Relaxed surfaces of Ti3Zn3C (Fd-3m)

Miller indices refer to the conventional cell with roughly a = 11.5 Å. A slab's termination, or an adsorbate's site, needn't be the most stable one. Unless it was free, the lattice is the bulk crystal's, which may come from another functional.

A (111) slab (8 C, 24 Ti and 24 Zn atoms, net moment 11 μB), relaxed in r2SCAN with the first 21 atoms held:
56
Lattice="8.1307 0 0 -4.0653 7.0414 0 0 0 27.1379" pbc="T T F"
Ti 2.033 1.8 11.056
Ti 0.542 4.381 11.056
Ti 3.523 4.381 11.056
Zn -2.033 4.294 12.602
Zn -3.396 6.655 12.602
Zn -0.67 6.655 12.602
Ti -0.542 2.034 12.716
Ti 4.608 2.034 12.716
Ti 2.033 6.494 12.716
Zn 2.033 3.521 13.149
Zn 2.033 1.174 13.989
C 6.098 1.174 13.989
Zn 0 4.694 13.989
Zn 4.065 4.694 13.989
Zn -2.033 5.868 14.828
Ti 4.608 0.313 15.261
Ti 7.588 0.313 15.261
Ti 6.098 2.894 15.261
Zn 0.67 2.734 15.375
Zn 3.396 2.734 15.375
Zn 2.033 5.094 15.375
Zn 4.133 0.039 7.465
Zn 8.063 0.039 7.465
Zn 6.098 3.443 7.465
C 2.033 3.521 7.839
Zn 6.098 1.174 8.117
Ti 0.503 2.637 8.594
Ti 3.563 2.637 8.594
Ti 2.033 5.287 8.594
Zn 2.033 0.391 8.705
Zn -0.678 5.085 8.705
Zn 4.743 5.085 8.705
Ti 4.624 0.323 10.297
Ti 7.572 0.323 10.297
Ti 6.098 2.875 10.297
C 0.017 2.357 10.67
C 4.048 2.357 10.67
C 2.033 5.848 10.67
Zn -2.033 5.868 10.662
Ti 2.033 0.581 16.922
Ti -0.513 4.99 16.922
Ti 4.578 4.99 16.922
C 0 0 17.275
C 4.066 0 17.275
C -2.033 3.52 17.275
Zn 2.033 3.521 17.304
Ti -0.554 2.027 17.719
Ti 4.619 2.027 17.719
Ti 2.033 6.507 17.719
Ti -2.033 4.169 19.231
Ti -3.504 6.717 19.231
Ti -0.561 6.717 19.231
Zn 2.033 2.01 19.302
Zn 0.724 4.276 19.302
Zn 3.341 4.276 19.302
Zn 6.098 1.174 19.759

A (111) slab (8 C, 24 Ti and 24 Zn atoms, net moment 12.3 μB), relaxed in r2SCAN with the first 21 atoms held:
56
Lattice="8.1307 0 0 -4.0653 7.0414 0 0 0 26.4313" pbc="T T F"
Ti 4.608 0.313 11.669
Ti 7.588 0.313 11.669
Ti 6.098 2.894 11.669
C 0 2.347 12.056
C 4.065 2.347 12.056
Zn -2.033 5.868 12.056
C 2.033 5.868 12.056
Ti 2.033 1.8 12.443
Ti 0.542 4.381 12.443
Ti 3.523 4.381 12.443
Zn -2.033 4.294 13.989
Zn -3.396 6.655 13.989
Zn -0.67 6.655 13.989
Ti -0.542 2.034 14.102
Ti 4.608 2.034 14.102
Ti 2.033 6.494 14.102
Zn 2.033 3.521 14.535
Zn 2.033 1.174 15.375
C 6.098 1.174 15.375
Zn 0 4.694 15.375
Zn 4.065 4.694 15.375
Zn -0.683 1.953 7.316
Zn 4.748 1.953 7.316
Zn 2.033 6.656 7.316
Ti 2.033 1.782 7.644
Ti 0.527 4.39 7.644
Ti 3.538 4.39 7.644
Zn -2.033 5.868 7.844
Zn -2.033 3.542 8.703
C 2.033 3.521 8.739
Zn -4.047 7.031 8.703
Zn -0.018 7.031 8.703
Zn 6.098 1.174 9.586
Ti 0.531 2.653 10.004
Ti 3.535 2.653 10.004
Ti 2.033 5.255 10.004
Zn 2.033 0.406 10.133
Zn -0.665 5.078 10.133
Zn 4.73 5.078 10.133
Zn -2.033 5.868 16.234
Ti 4.601 0.309 16.623
Ti 7.595 0.309 16.623
Ti 6.098 2.902 16.623
Zn 0.7 2.751 16.799
Zn 3.366 2.751 16.799
Zn 2.033 5.06 16.799
Ti 2.033 0.575 18.282
Ti -0.518 4.994 18.282
Ti 4.584 4.994 18.282
C -2.033 3.539 18.734
C -4.05 7.032 18.734
C -0.016 7.032 18.734
Zn 2.033 3.521 18.931
Ti -0.56 2.024 18.987
Ti 4.625 2.024 18.987
Ti 2.033 6.514 18.987

A (110) slab (12 C, 36 Ti and 36 Zn atoms, net moment 12.6 μB), relaxed in r2SCAN:
84
Lattice="8.1307 0 0 0 11.4985 0 0 0 26.896" pbc="T T F"
Zn 2.033 5.076 6.791
Ti 4.644 4.381 7.981
Ti 7.552 4.381 7.981
Ti 0.504 7.006 7.955
Ti 3.562 7.006 7.955
Zn 2.033 0.474 8.106
Zn 6.098 11.009 8.101
Zn 4.785 9.049 9.247
Zn 7.411 9.049 9.247
Zn 0.708 2.419 9.284
Zn 3.357 2.419 9.284
C 2.033 7.23 9.258
Ti 6.098 2.161 9.446
Ti 2.033 5.056 9.423
C 4.154 5.677 9.434
C 8.042 5.677 9.434
Zn 0.004 11.476 9.39
Zn 4.061 11.476 9.39
Ti 6.098 6.498 9.452
Ti 2.033 9.284 9.462
Zn 2.033 0.458 10.787
Ti 0.568 7.176 10.848
Ti 3.497 7.176 10.848
Zn 6.098 11.004 10.779
Ti 4.597 4.274 10.907
Ti 7.599 4.274 10.907
C 6.098 2.828 11.412
Zn 2.033 2.854 11.397
Zn 6.098 8.619 11.391
C 2.033 8.679 11.477
Ti 4.589 1.408 11.93
Ti 7.607 1.408 11.93
Ti 0.516 10.057 11.93
Ti 3.55 10.057 11.93
Zn 2.033 5.257 12.091
Zn 6.098 6.209 12.103
Ti 2.033 0.649 13.448
Zn 0.671 3.31 13.448
Zn 3.395 3.31 13.448
Ti 6.098 3.506 13.448
Zn 0.007 5.731 13.448
Zn 4.058 5.731 13.448
Ti 2.033 7.933 13.448
Zn 4.738 8.142 13.448
Zn 7.458 8.142 13.448
Ti 6.098 10.821 13.448
C 4.068 11.486 13.448
C 8.128 11.486 13.448
Zn 2.033 5.257 14.805
Zn 6.098 6.209 14.793
Ti 4.589 1.408 14.966
Ti 7.607 1.408 14.966
Ti 0.516 10.057 14.966
Ti 3.55 10.057 14.966
C 2.033 8.679 15.419
C 6.098 2.828 15.484
Zn 2.033 2.854 15.499
Zn 6.098 8.619 15.505
Ti 4.597 4.274 15.989
Ti 7.599 4.274 15.989
Ti 0.568 7.176 16.048
Ti 3.497 7.176 16.048
Zn 2.033 0.458 16.109
Zn 6.098 11.004 16.117
Ti 6.098 2.161 17.45
Ti 6.098 6.498 17.444
Ti 2.033 9.284 17.434
Ti 2.033 5.056 17.473
C 4.154 5.677 17.462
C 8.042 5.677 17.462
Zn 0.004 11.476 17.506
Zn 4.061 11.476 17.506
Zn 0.708 2.419 17.612
Zn 3.357 2.419 17.612
C 2.033 7.23 17.638
Zn 4.785 9.049 17.649
Zn 7.411 9.049 17.649
Zn 2.033 0.474 18.79
Zn 6.098 11.009 18.795
Ti 4.644 4.381 18.915
Ti 7.552 4.381 18.915
Ti 0.504 7.006 18.941
Ti 3.562 7.006 18.941
Zn 2.033 5.076 20.105

A (100) slab (8 C, 24 Ti and 24 Zn atoms, net moment 9.3 μB), relaxed in r2SCAN with the first 21 atoms held:
56
Lattice="8.1307 0 0 0 8.1307 0 0 0 25.4315" pbc="T T F"
Ti 6.098 4.065 10.992
Zn 6.098 1.363 11.188
Zn 6.098 6.768 11.188
Zn 0 0 11.662
Zn 4.065 0 11.662
C 0 4.065 11.662
C 4.065 4.065 11.662
Zn 2.033 1.363 12.136
Zn 2.033 6.768 12.136
Ti 2.033 4.065 12.332
Ti 4.608 2.575 13.099
Ti 7.588 2.575 13.099
Ti 4.608 5.556 13.099
Ti 7.588 5.556 13.099
Ti 6.098 0 13.866
Zn 0.67 0 14.063
Zn 3.396 0 14.063
Zn 2.033 2.033 14.537
C 6.098 2.033 14.537
Zn 2.033 6.098 14.537
C 6.098 6.098 14.537
Ti 0.646 1.53 7.483
Ti 3.419 1.53 7.483
Ti 0.646 6.601 7.483
Ti 3.419 6.601 7.483
Zn 4.714 4.065 8.099
Zn 7.482 4.065 8.099
Ti 2.033 4.065 8.327
Zn 6.098 2.119 8.726
Zn 6.098 6.012 8.726
C 2.033 2.03 8.884
C 2.033 6.1 8.884
Zn 4.771 0 9.222
Zn 7.425 0 9.222
Ti 2.033 0 9.536
Ti 0.482 2.558 10.246
Ti 3.583 2.558 10.246
Ti 0.482 5.573 10.246
Ti 3.583 5.573 10.246
Zn 0.666 4.065 14.955
Zn 3.399 4.065 14.955
Ti 6.098 4.065 15.077
Ti 4.557 1.625 16.019
Ti 7.639 1.625 16.019
Ti 4.557 6.506 16.019
Ti 7.639 6.506 16.019
Ti 2.033 0 16.661
Zn 2.033 2.714 16.961
Zn 2.033 5.416 16.961
C 4.155 0 17.117
C 8.041 0 17.117
Zn 0.01 4.065 17.404
Zn 4.055 4.065 17.404
Ti 6.098 0 17.822
Zn 6.098 2.792 17.891
Zn 6.098 5.339 17.891

A (311) slab (12 C, 36 Ti and 36 Zn atoms, net moment 16.8 μB), relaxed in r2SCAN with the first 31 atoms held:
84
Lattice="8.1307 0 0 -4.0653 13.4832 0 0 0 26.1103" pbc="T T F"
Ti 0.542 10.297 11.624
Ti 3.523 10.297 11.624
Zn 2.033 5.92 11.674
Zn 2.033 0.613 11.826
C 6.098 0.613 11.826
Zn 0 7.354 11.826
Zn 4.065 7.354 11.826
Ti -0.542 4.412 12.029
Ti 4.608 4.412 12.029
Zn -2.033 8.789 11.979
Zn 2.033 8.385 12.836
Ti 0.542 12.993 12.895
Ti 3.523 12.993 12.895
Ti -2.033 11.318 12.954
Zn 0.67 2.25 13.122
Zn 3.396 2.25 13.122
Ti 6.098 2.166 13.299
Zn 2.033 4.29 13.56
C 6.098 4.29 13.56
C 0 11.032 13.56
C 4.065 11.032 13.56
Ti 6.098 6.415 13.82
Zn 0.67 6.331 13.998
Zn 3.396 6.331 13.998
Ti -0.542 9.071 14.225
Ti 4.608 9.071 14.225
Ti 2.033 10.746 14.166
Zn 2.033 0.195 14.284
Ti -0.542 4.168 15.091
Ti 4.608 4.168 15.091
Zn 2.033 13.274 15.141
Zn 2.033 12.537 7.431
Zn -2.033 12.077 8.156
Zn -0.005 0.065 8.299
Zn 4.07 0.065 8.299
Zn 6.098 1.519 8.34
Ti 0.514 2.969 8.31
Ti 3.551 2.969 8.31
Ti 0.532 10.671 8.712
Ti 3.533 10.671 8.712
Zn 2.033 1.043 9.352
Ti 0.541 5.586 9.504
Ti 3.524 5.586 9.504
Zn -0.636 8.282 9.504
Zn 4.701 8.282 9.504
Ti 6.098 3.867 9.624
Ti 2.033 8.291 9.988
Zn -2.033 10.346 10.01
C 0.014 3.665 10.138
C 4.052 3.665 10.138
C 2.033 10.398 10.086
Ti 2.033 12.521 10.424
Zn -3.385 12.447 10.526
Zn -0.68 12.447 10.526
Zn 6.098 6.36 10.616
Ti 4.607 1.662 10.718
Ti 7.589 1.662 10.718
Ti 2.033 3.368 10.769
Zn -0.032 1.202 15.287
Zn 4.097 1.202 15.287
Zn 2.033 2.61 15.405
C -2.033 7.972 15.351
Zn 2.033 7.82 15.465
Ti -0.457 11.816 15.549
Ti 4.522 11.816 15.549
Zn 6.098 2.29 16.203
Ti -0.514 6.898 16.339
Ti 4.579 6.898 16.339
Ti 2.033 4.964 16.491
Zn 0.706 9.541 16.6
Zn 3.359 9.541 16.6
Ti -2.033 9.681 16.635
C -2.033 11.819 16.793
Zn 2.033 11.611 16.981
Ti 2.033 0.392 17.149
C -0.003 4.951 17.068
C 4.068 4.951 17.068
C 2.033 2.659 17.467
Ti 6.098 4.789 17.487
Zn 4.757 0.207 17.56
Zn 7.439 0.207 17.56
Ti 0.142 2.957 17.649
Ti 3.923 2.957 17.649
Zn 6.098 1.924 18.852

A (331) slab (16 C, 48 Ti and 48 Zn atoms, net moment 25.5 μB), relaxed in r2SCAN with the first 44 atoms held:
112
Lattice="8.1307 0 0 4.0653 17.7204 0 0 0 24.6374" pbc="T T F"
Ti 4.608 13.865 10.341
Ti 7.588 13.865 10.341
Zn 4.065 6.529 10.539
Zn 8.131 6.529 10.539
C 6.098 15.389 10.539
Zn 10.163 15.389 10.539
Ti 4.608 16.912 10.737
Ti 7.588 16.912 10.737
Ti 6.098 4.383 11.044
Ti 3.523 11.067 11
Ti 8.673 11.067 11
Zn 3.396 4.192 11.09
Zn 8.8 4.192 11.09
Ti 2.033 1.585 11.704
Zn 10.163 13.205 11.741
Zn 6.098 7.302 11.757
C 4.065 0.933 11.858
C 8.131 0.933 11.858
Zn 6.098 9.793 11.858
C 10.163 9.793 11.858
Ti 6.098 0.28 12.012
Zn 2.033 6.38 11.974
Zn 6.098 12.284 11.959
Zn 8.8 15.394 12.626
Zn 11.526 15.394 12.626
Ti 3.523 8.518 12.715
Ti 8.673 8.518 12.715
Ti 6.098 15.203 12.671
Ti 4.608 2.674 12.979
Ti 7.588 2.674 12.979
Zn 2.033 4.197 13.177
C 6.098 4.197 13.177
Zn 4.065 13.057 13.177
Zn 8.131 13.057 13.177
Ti 4.608 5.72 13.375
Ti 7.588 5.72 13.375
Ti 4.608 17.596 13.638
Ti 7.588 17.596 13.638
Zn 4.735 10.72 13.728
Zn 7.461 10.72 13.728
Ti 10.163 10.912 13.682
Ti 6.098 8.114 14.342
Zn 2.033 2.014 14.379
Zn 10.163 13.831 14.395
Zn 0.671 2.245 7.384
Zn 3.394 2.245 7.384
Ti 6.098 2.098 7.582
Ti 4.624 13.123 7.578
Ti 7.572 13.123 7.578
Zn 6.098 9.187 7.772
Ti 3.539 7.494 7.877
Ti 8.657 7.494 7.877
C 10.163 8.898 7.864
Zn 4.065 17.649 7.921
Zn 8.131 17.649 7.921
Ti 3.457 10.422 8.167
Ti 8.739 10.422 8.167
Zn 8.866 15.332 8.341
Zn 11.46 15.332 8.341
Ti 4.544 4.48 8.537
Ti 7.652 4.48 8.537
Ti 6.098 15.602 8.481
Zn 6.098 6.712 8.861
Zn 2.033 0.719 9.086
Ti 10.163 12.836 9.066
Zn 2.033 3.215 9.241
C 6.098 3.279 9.231
Zn 2.033 5.727 9.199
C 4.061 12.117 9.235
C 8.135 12.117 9.235
Zn 10.163 17.531 9.293
Ti 6.098 11.45 9.412
Zn 4.761 8.865 9.957
Zn 7.435 8.865 9.957
Ti 4.611 1.984 10.091
Ti 7.585 1.984 10.091
Ti 2.033 8.629 10.051
Zn 6.098 1.094 14.529
C 4.076 7.475 14.486
C 8.12 7.475 14.486
C 6.098 16.306 14.487
Zn 10.163 16.328 14.537
Zn 6.098 12.903 14.589
Ti 2.033 6.831 14.721
Zn 3.427 4.175 15.247
Zn 8.769 4.175 15.247
Ti 6.098 3.951 15.349
Ti 4.58 15.038 15.375
Ti 7.616 15.038 15.375
Ti 3.507 9.202 15.631
Ti 8.689 9.202 15.631
Zn 4.052 1.777 15.83
Zn 8.144 1.777 15.83
C 10.163 10.709 15.853
Ti 3.558 12.181 15.91
Ti 8.638 12.181 15.91
Zn 6.098 10.824 16.001
Ti 6.098 17.47 16.157
Ti 4.586 6.436 16.267
Ti 7.61 6.436 16.267
Zn 8.825 17.154 16.541
Zn 11.501 17.154 16.541
C 6.098 5.308 16.736
Ti 10.163 14.579 16.934
Zn 2.033 2.674 17.002
Zn 6.098 8.634 16.969
C 4.031 13.841 16.971
C 8.165 13.841 16.971
Zn 2.033 5.186 17.079
Zn 6.098 1.497 17.188
Zn 2.033 7.592 17.242
Ti 6.098 13.433 17.179

A (111) slab (16 C, 48 Ti and 48 Zn atoms, net moment 20.2 μB), relaxed in r2SCAN with the first 42 atoms held:
112
Lattice="8.1307 0 0 0 14.0827 0 0 0 28.8168" pbc="T T F"
Ti 6.098 1.8 11.896
Ti 4.608 4.381 11.896
Ti 7.588 4.381 11.896
Ti 2.033 8.841 11.896
Ti 0.542 11.422 11.896
Ti 3.523 11.422 11.896
Zn 2.033 4.294 13.442
Zn 0.67 6.655 13.442
Zn 3.396 6.655 13.442
Zn 6.098 11.335 13.442
Zn 4.735 13.696 13.442
Zn 7.461 13.696 13.442
Ti 0.542 2.034 13.555
Ti 3.523 2.034 13.555
Ti 6.098 6.494 13.555
Ti 4.608 9.075 13.555
Ti 7.588 9.075 13.555
Ti 2.033 13.535 13.555
Zn 6.098 3.521 13.989
Zn 2.033 10.562 13.989
C 2.033 1.174 14.828
Zn 6.098 1.174 14.828
Zn 0 4.694 14.828
Zn 4.065 4.694 14.828
Zn 2.033 8.215 14.828
C 6.098 8.215 14.828
Zn 0 11.736 14.828
Zn 4.065 11.736 14.828
Zn 2.033 5.868 15.668
Zn 6.098 12.909 15.668
Ti 0.542 0.313 16.101
Ti 3.523 0.313 16.101
Ti 2.033 2.894 16.101
Ti 4.608 7.354 16.101
Ti 7.588 7.354 16.101
Ti 6.098 9.936 16.101
Zn 4.735 2.734 16.214
Zn 7.461 2.734 16.214
Zn 6.098 5.094 16.214
Zn 0.67 9.775 16.214
Zn 3.396 9.775 16.214
Zn 2.033 12.136 16.214
Zn 2.033 5.879 7.579
Zn 4.17 7.151 8.296
Zn 8.026 7.151 8.296
Zn 2.033 3.424 8.364
C 6.098 3.49 8.628
Zn 2.033 1.062 9.018
Zn 6.098 8.431 8.957
Ti 6.098 5.27 9.418
Ti 4.592 2.625 9.467
Ti 7.604 2.625 9.467
Zn 4.791 12.182 9.546
Zn 7.405 12.182 9.546
Zn 6.098 0.33 9.594
Zn 0.611 5.081 9.574
Zn 3.454 5.081 9.574
Zn 2.033 7.545 9.554
Ti 0.493 9.744 9.564
Ti 3.573 9.744 9.564
Ti 2.033 12.318 9.57
Ti 0.552 0.303 11.111
Ti 3.513 0.303 11.111
Ti 2.033 2.846 11.092
Ti 4.637 7.384 11.102
Ti 7.559 7.384 11.102
Ti 6.098 9.954 11.111
C 4.075 2.344 11.517
C 8.121 2.344 11.517
Zn 2.033 5.889 11.473
C 6.098 5.852 11.496
C 4.069 9.402 11.54
C 8.127 9.402 11.54
C 2.033 12.911 11.544
Zn 6.098 12.894 11.544
Ti 6.098 0.577 17.745
Ti 0.561 5.001 17.789
Ti 3.505 5.001 17.789
Ti 2.033 7.554 17.803
Ti 4.588 12.05 17.759
Ti 7.608 12.05 17.759
C 0.009 0.016 18.141
C 4.057 0.016 18.141
C 2.033 3.406 18.123
C 4.123 7.064 18.109
C 8.073 7.064 18.109
C 6.098 10.585 18.136
Zn 6.098 3.556 18.172
Zn 2.033 10.548 18.191
Ti 0.51 2.042 18.524
Ti 3.555 2.042 18.524
Ti 6.098 6.488 18.516
Ti 4.627 9.072 18.521
Ti 7.569 9.072 18.521
Ti 2.033 13.535 18.531
C 2.033 5.845 19.148
Ti 2.033 4.064 20.082
Ti 0.473 6.746 20.126
Ti 3.592 6.746 20.126
Ti 6.098 11.198 20.127
Ti 4.633 13.778 20.061
Ti 7.563 13.778 20.061
Zn 6.098 1.992 20.153
Zn 4.691 4.122 20.204
Zn 7.505 4.122 20.204
Zn 2.033 9.006 20.181
Zn 0.766 11.472 20.189
Zn 3.3 11.472 20.189
Zn 6.098 8.164 20.699
Zn 6.098 5.826 21.269
Zn 4.174 9.45 21.31
Zn 8.022 9.45 21.31
